Relaxed crystal structures

GaOsO4 (P21/c), relaxed in r2SCAN:
{"group": "P2_1/c", "cell": {"a": 5.479, "b": 4.549, "c": 5.479, "beta": 112.82}, "sites": [["Ga", "2a", 0, 0, 0], ["Os", "2d", 0.5, 0, 0.5], ["O", "4e", 0.1574, 0.1925, 0.3515], ["O", "4e", 0.3515, 0.6999, 0.6589]]}
